Relaxed structures from a DFT study of Y in place of Hf paired with a vacancy of O at the 180° domain wall on (100) in polar orthorhombic (Pca21) Hf0.5Zr0.5O2

They can include metastable forms and reference structures, such as a clean host or a free molecule. Learned potentials proposed many of the starting structures, and made any amorphous part.

The defect with the wall at one place (Hf31O127YZr32, charge +1), relaxed in r2SCAN+rVV10:
191
Lattice="5.0629 5.039 0 -5.0629 5.039 0 -0.0854 -0.0874 41.9046" pbc="T T T"
Hf -4.938 4.941 0.165
Hf 0.124 4.941 0.165
O -2.814 5.786 0.581
O 2.249 5.786 0.581
O -1.214 3.434 1.251
O -1.214 8.473 1.251
O 1.302 3.597 1.361
O 1.302 8.636 1.361
O -0.463 0.805 1.92
O -0.463 5.844 1.92
Zr -2.406 4.91 2.442
Zr 2.657 4.91 2.442
Hf 0.081 2.573 2.772
Hf 0.081 7.612 2.772
O -3.093 6.658 3.224
O 1.97 6.658 3.224
O -1.159 3.945 3.85
O 3.904 3.945 3.85
O -3.711 3.934 3.988
O 1.352 3.934 3.988
O -0.586 1.57 4.51
O -0.586 6.609 4.51
Zr -2.445 2.559 5.048
Zr -2.445 7.598 5.048
Hf 0.085 4.9 5.386
Hf 0.085 9.939 5.386
O -3.138 5.877 5.876
O 1.925 5.877 5.875
O -1.176 3.532 6.451
O -1.176 8.571 6.451
O 1.341 3.533 6.615
O 1.341 8.572 6.615
O -0.605 0.862 7.131
O -0.605 5.901 7.131
Zr -2.454 4.91 7.667
Zr 2.608 4.91 7.667
Hf 0.071 2.566 8.001
Hf 0.07 7.605 8
O -3.158 6.625 8.508
O 1.905 6.625 8.508
O -1.188 3.93 9.069
O 3.875 3.929 9.068
O -3.735 3.934 9.239
O 1.329 3.934 9.239
O -0.622 1.562 9.753
O -0.621 6.601 9.753
Zr -2.469 2.553 10.284
Zr -2.469 7.592 10.285
Hf 0.058 4.898 10.618
Hf 0.058 9.937 10.618
O -3.174 5.879 11.136
O 1.89 5.878 11.135
O -1.2 3.535 11.69
O -1.2 8.574 11.689
O 1.316 3.528 11.864
O 1.316 8.566 11.862
O -0.637 0.862 12.376
O -0.636 5.901 12.376
Zr -2.482 4.907 12.903
Zr 2.582 4.909 12.903
Hf 0.043 2.565 13.236
Hf 0.045 7.602 13.236
O -3.19 6.617 13.764
O 1.874 6.621 13.761
O -1.214 3.924 14.315
O 3.849 3.922 14.31
O -3.759 3.936 14.485
O 1.302 3.931 14.489
O -0.65 1.558 14.999
O -0.652 6.594 14.999
Zr -2.495 2.548 15.523
Zr -2.496 7.586 15.518
Hf 0.03 4.894 15.86
Hf 0.032 9.937 15.853
O -3.21 5.886 16.403
O 1.862 5.87 16.382
O -1.224 3.532 16.943
O -1.228 8.578 16.927
O 1.295 3.513 17.12
O 1.29 8.554 17.098
O -0.665 0.864 17.625
O -0.675 5.907 17.621
Zr -2.509 4.901 18.14
Zr 2.56 4.897 18.135
Hf 0.024 2.558 18.491
Hf 0.002 7.613 18.465
O 1.817 6.601 19.001
O -3.23 6.582 19.085
O 3.824 3.922 19.547
O -1.233 3.924 19.571
O 1.295 3.926 19.739
O -3.786 3.963 19.697
O -0.692 1.55 20.249
O -0.677 6.605 20.253
Zr -2.552 2.517 20.708
Zr 2.548 2.569 20.787
Hf 0.036 4.912 21.102
Hf 0.011 9.942 21.109
O 1.812 5.902 21.683
O -3.318 6.045 21.923
O -1.274 8.636 22.135
O -1.251 3.438 22.183
O 1.333 8.594 22.205
O 1.26 3.551 22.39
O -0.779 5.793 22.809
O -0.653 0.819 22.918
Zr -2.451 4.731 23.304
Zr 2.6 4.87 23.45
Hf -0.055 2.582 23.682
Y 0.064 7.569 23.721
O 2 6.584 24.329
O -1.158 3.909 24.787
O 1.376 3.591 24.95
O 3.847 3.991 24.947
O -3.666 4.069 24.935
O -0.505 1.597 25.496
O -0.778 6.493 25.52
Zr -2.426 2.577 26.063
Zr -2.336 7.675 26.261
Hf -4.964 4.945 26.394
Hf 0.118 4.881 26.389
O 1.966 5.836 26.836
O -3.134 5.907 26.823
O -1.157 3.584 27.428
O -1.139 8.642 27.548
O 1.35 8.56 27.537
O 1.353 3.572 27.639
O -0.504 0.879 28.203
O -0.482 5.895 28.158
Zr -2.45 4.938 28.667
Zr 2.609 4.971 28.737
Hf 0.133 2.613 29.029
Hf 0.146 7.643 29.036
O -2.82 6.792 29.36
O 2.21 6.825 29.369
O -1.269 3.841 30.112
O 3.796 3.838 30.146
O -3.816 4.172 30.126
O 1.252 4.173 30.173
O 0.24 1.732 30.863
O 0.213 6.762 30.864
Zr -2.656 2.603 31.317
Zr 2.41 2.59 31.312
Hf -0.109 4.923 31.64
Hf -0.105 9.97 31.63
O -2.084 5.824 32.01
O 2.99 5.839 31.997
O 1.162 3.507 32.711
O 1.159 8.553 32.697
O -1.358 3.562 32.809
O -1.357 8.607 32.814
O 0.519 0.837 33.377
O 0.526 5.88 33.372
Zr -2.651 4.915 33.912
Zr 2.415 4.911 33.91
Hf -0.11 2.577 34.246
Hf -0.114 7.617 34.244
O -1.978 6.658 34.68
O 3.084 6.658 34.678
O -3.917 3.949 35.294
O 1.148 3.953 35.299
O -1.369 3.946 35.434
O 3.694 3.946 35.437
O 0.553 1.584 35.978
O 0.55 6.623 35.978
Zr -2.646 2.571 36.521
Zr 2.418 2.573 36.524
Hf -0.109 4.91 36.862
Hf -0.109 9.949 36.862
O -1.969 5.872 37.321
O 3.094 5.872 37.321
O 1.149 3.543 37.912
O 1.149 8.583 37.91
O -1.372 3.526 38.035
O -1.372 8.565 38.036
O 0.52 0.841 38.627
O 0.521 5.881 38.627
Zr -2.621 4.906 39.133
Zr 2.442 4.907 39.134
Hf -0.141 2.576 39.468
Hf -0.141 7.615 39.468
O -2.1 6.713 39.911
O 2.962 6.713 39.911
O -3.84 3.856 40.535
O 1.223 3.856 40.536
O -1.296 4.069 40.633
O 3.767 4.069 40.633
O 0.191 1.664 41.273
O 0.191 6.703 41.273
Zr -2.63 2.524 41.744
Zr 2.433 2.524 41.744

The defect with the wall at one place (Hf31O127YZr32, charge +1), relaxed in r2SCAN+rVV10:
191
Lattice="5.0629 5.039 0 -5.0629 5.039 0 -0.0854 -0.0874 41.9046" pbc="T T T"
Hf -4.927 4.961 0.162
Hf 0.136 4.961 0.162
O -2.804 5.801 0.579
O 2.259 5.801 0.579
O -1.208 3.446 1.249
O -1.208 8.485 1.249
O 1.307 3.613 1.359
O 1.307 8.652 1.359
O -0.457 0.818 1.916
O -0.457 5.857 1.916
Zr -2.401 4.921 2.439
Zr 2.662 4.921 2.439
Hf 0.083 2.586 2.769
Hf 0.084 7.625 2.769
O -3.092 6.668 3.22
O 1.971 6.668 3.22
O -1.159 3.953 3.848
O 3.904 3.953 3.848
O -3.71 3.943 3.987
O 1.353 3.943 3.987
O -0.587 1.578 4.506
O -0.587 6.617 4.506
Zr -2.447 2.564 5.045
Zr -2.448 7.603 5.045
Hf 0.081 4.906 5.383
Hf 0.081 9.945 5.383
O -3.143 5.882 5.873
O 1.92 5.882 5.873
O -1.181 3.535 6.449
O -1.182 8.574 6.448
O 1.333 3.536 6.614
O 1.333 8.574 6.613
O -0.614 0.864 7.128
O -0.614 5.903 7.128
Zr -2.463 4.91 7.664
Zr 2.6 4.91 7.665
Hf 0.06 2.567 7.998
Hf 0.06 7.606 7.998
O -3.171 6.623 8.505
O 1.892 6.623 8.505
O -1.202 3.926 9.067
O 3.861 3.926 9.067
O -3.748 3.932 9.238
O 1.315 3.931 9.239
O -0.636 1.558 9.749
O -0.636 6.597 9.75
Zr -2.486 2.546 10.282
Zr -2.486 7.585 10.283
Hf 0.04 4.893 10.616
Hf 0.039 9.932 10.615
O -3.193 5.872 11.134
O 1.871 5.872 11.133
O -1.22 3.527 11.688
O -1.22 8.567 11.687
O 1.294 3.52 11.864
O 1.294 8.557 11.86
O -0.66 0.853 12.374
O -0.66 5.891 12.374
Zr -2.505 4.896 12.901
Zr 2.558 4.898 12.901
Hf 0.019 2.554 13.235
Hf 0.02 7.593 13.233
O -3.216 6.606 13.758
O 1.846 6.606 13.76
O -1.242 3.909 14.313
O 3.82 3.907 14.308
O -3.788 3.922 14.482
O 1.274 3.917 14.49
O -0.679 1.542 14.998
O -0.68 6.579 15
Zr -2.527 2.531 15.521
Zr 2.537 2.529 15.516
Hf -0.001 4.878 15.857
Hf -0.002 9.918 15.851
O -3.239 5.861 16.389
O 1.831 5.854 16.386
O -1.26 3.516 16.939
O -1.262 8.557 16.924
O 1.255 3.498 17.12
O 1.252 8.528 17.094
O -0.699 0.846 17.63
O -0.707 5.88 17.63
Zr -2.549 4.885 18.133
Zr 2.525 4.87 18.136
Hf -0.014 2.545 18.487
Hf -0.028 7.581 18.468
O -3.261 6.592 19.04
O 1.788 6.567 19.017
O 3.786 3.88 19.532
O -1.28 3.895 19.567
O -3.816 3.93 19.665
O 1.236 3.933 19.762
O -0.735 1.529 20.267
O -0.682 6.579 20.306
Zr -2.587 2.504 20.702
Zr 2.502 2.544 20.785
Hf -0.035 4.859 21.144
Hf 0.005 9.917 21.074
O -3.219 5.891 21.719
O 1.716 5.89 21.783
O -1.328 8.644 22.119
O -1.316 3.471 22.163
O 1.287 8.538 22.16
O 1.204 3.411 22.387
O -0.446 0.692 22.948
O -0.849 5.744 23
Zr -2.571 4.723 23.311
Zr 2.617 4.873 23.419
Y 0.12 7.522 23.648
Hf -0.152 2.558 23.723
O 2.721 6.8 24.144
O -3.791 4.104 24.87
O 1.244 4.093 24.861
O -1.327 8.733 24.924
O -1.266 3.831 24.957
O 0.758 1.572 25.282
O 0.557 6.672 25.603
Zr -2.656 2.584 26.068
Zr 2.383 2.688 26.156
Hf -0.074 4.961 26.347
Hf -0.032 9.945 26.331
O -1.933 5.927 26.674
O 3.212 5.9 26.759
O 1.162 8.624 27.447
O 1.164 3.598 27.463
O -1.346 3.619 27.596
O -1.331 8.653 27.596
O 0.651 0.974 27.978
O 0.63 5.95 28.115
Zr -2.61 4.963 28.643
Zr 2.465 4.979 28.68
Hf -0.078 2.627 29.002
Hf -0.065 7.65 28.998
O -1.914 6.687 29.419
O 3.161 6.689 29.446
O -3.871 4.004 30.022
O 1.192 3.992 30.04
O -1.328 3.983 30.204
O 3.734 3.979 30.207
O 0.618 1.599 30.679
O 0.614 6.663 30.718
Zr -2.602 2.622 31.292
Zr 2.46 2.612 31.282
Hf -0.07 4.959 31.617
Hf -0.072 9.995 31.617
O -1.912 5.928 32.075
O 3.154 5.934 32.078
O 1.182 3.577 32.648
O 1.182 8.623 32.651
O -1.333 3.59 32.823
O -1.333 8.626 32.82
O 0.611 0.921 33.326
O 0.609 5.954 33.336
Zr -2.607 4.956 33.905
Zr 2.456 4.953 33.904
Hf -0.08 2.611 34.237
Hf -0.081 7.649 34.237
O -1.919 6.678 34.705
O 3.144 6.677 34.705
O -3.887 3.978 35.272
O 1.176 3.978 35.273
O -1.341 3.98 35.438
O 3.722 3.98 35.437
O 0.595 1.605 35.964
O 0.593 6.646 35.967
Zr -2.616 2.602 36.519
Zr 2.447 2.602 36.52
Hf -0.084 4.944 36.857
Hf -0.084 9.982 36.857
O -1.936 5.907 37.328
O 3.127 5.907 37.328
O 1.17 3.575 37.9
O 1.17 8.614 37.9
O -1.35 3.556 38.034
O -1.35 8.595 38.034
O 0.548 0.873 38.622
O 0.548 5.912 38.623
Zr -2.601 4.932 39.131
Zr 2.462 4.932 39.132
Hf -0.124 2.601 39.465
Hf -0.124 7.64 39.465
O -2.078 6.736 39.913
O 2.985 6.736 39.913
O -3.825 3.879 40.529
O 1.238 3.879 40.53
O -1.282 4.091 40.632
O 3.781 4.091 40.632
O 0.216 1.684 41.269
O 0.215 6.723 41.269
Zr -2.624 2.541 41.741
Zr 2.439 2.541 41.741
